Relaxed structures: Sr2ZrIrO6

Hydrostatic pressure was applied to Sr2ZrIrO6. The atoms and the lattice relaxed at each pressure.

Sr2ZrIrO6 (C2/m), at 2 GPa, spin-polarized, relaxed in r2SCAN:
{"group": "C2/m", "cell": {"a": 9.808, "b": 5.653, "c": 5.723, "beta": 125.51}, "sites": [["Ir", "2d", 0, 0.5, 0.5], ["O", "4i", 0.2449, 0.5, 0.8037], ["O", "8j", 0.031, 0.2545, 0.2853], ["Sr", "4i", 0.2484, 0, 0.7444], ["Zr", "2a", 0, 0, 0]]}

Sr2ZrIrO6 (C2/m), at 2 GPa, spin-polarized, relaxed in PBEsol:
{"group": "C2/m", "cell": {"a": 9.756, "b": 5.623, "c": 5.689, "beta": 125.44}, "sites": [["Ir", "2d", 0, 0.5, 0.5], ["O", "4i", 0.245, 0.5, 0.8039], ["O", "8j", 0.031, 0.2546, 0.2858], ["Sr", "4i", 0.2483, 0, 0.7439], ["Zr", "2a", 0, 0, 0]]}

Sr2ZrIrO6 (C2/m), at 2 GPa, spin-polarized, relaxed in HSE06:
{"group": "C2/m", "cell": {"a": 9.77, "b": 5.625, "c": 5.742, "beta": 125.75}, "sites": [["Ir", "2d", 0, 0.5, 0.5], ["O", "4i", 0.2434, 0.5, 0.806], ["O", "8j", 0.0333, 0.2548, 0.2858], ["Sr", "4i", 0.247, 0, 0.7424], ["Zr", "2a", 0, 0, 0]]}

Sr2ZrIrO6 (C2/m), at 4 GPa, spin-polarized, relaxed in r2SCAN:
{"group": "C2/m", "cell": {"a": 9.774, "b": 5.63, "c": 5.709, "beta": 125.54}, "sites": [["Ir", "2d", 0, 0.5, 0.5], ["O", "4i", 0.2449, 0.5, 0.8053], ["O", "8j", 0.0318, 0.2546, 0.286], ["Sr", "4i", 0.2483, 0, 0.7442], ["Zr", "2a", 0, 0, 0]]}

Sr2ZrIrO6 (C2/m), at 4 GPa, spin-polarized, relaxed in PBEsol:
{"group": "C2/m", "cell": {"a": 9.722, "b": 5.599, "c": 5.675, "beta": 125.46}, "sites": [["Ir", "2d", 0, 0.5, 0.5], ["O", "4i", 0.245, 0.5, 0.8057], ["O", "8j", 0.0319, 0.2546, 0.2865], ["Sr", "4i", 0.2482, 0, 0.7438], ["Zr", "2a", 0, 0, 0]]}

Sr2ZrIrO6 (C2/m), at 4 GPa, spin-polarized, relaxed in HSE06:
{"group": "C2/m", "cell": {"a": 9.737, "b": 5.601, "c": 5.729, "beta": 125.78}, "sites": [["Ir", "2d", 0, 0.5, 0.5], ["O", "4i", 0.2434, 0.5, 0.8075], ["O", "8j", 0.0341, 0.2549, 0.2864], ["Sr", "4i", 0.2468, 0, 0.7423], ["Zr", "2a", 0, 0, 0]]}

Sr2ZrIrO6 (C2/m), at 6 GPa, spin-polarized, relaxed in r2SCAN:
{"group": "C2/m", "cell": {"a": 9.742, "b": 5.607, "c": 5.696, "beta": 125.58}, "sites": [["Ir", "2d", 0, 0.5, 0.5], ["O", "4i", 0.2449, 0.5, 0.8068], ["O", "8j", 0.0326, 0.2546, 0.2867], ["Sr", "4i", 0.2481, 0, 0.7441], ["Zr", "2a", 0, 0, 0]]}

Sr2ZrIrO6 (C2/m), at 6 GPa, spin-polarized, relaxed in PBEsol:
{"group": "C2/m", "cell": {"a": 9.69, "b": 5.577, "c": 5.662, "beta": 125.49}, "sites": [["Ir", "2d", 0, 0.5, 0.5], ["O", "4i", 0.2449, 0.5, 0.8072], ["O", "8j", 0.0327, 0.2547, 0.2873], ["Sr", "4i", 0.248, 0, 0.7437], ["Zr", "2a", 0, 0, 0]]}

Sr2ZrIrO6 (C2/m), at 6 GPa, spin-polarized, relaxed in HSE06:
{"group": "C2/m", "cell": {"a": 9.706, "b": 5.578, "c": 5.716, "beta": 125.81}, "sites": [["Ir", "2d", 0, 0.5, 0.5], ["O", "4i", 0.2435, 0.5, 0.809], ["O", "8j", 0.0348, 0.255, 0.2871], ["Sr", "4i", 0.2467, 0, 0.7423], ["Zr", "2a", 0, 0, 0]]}
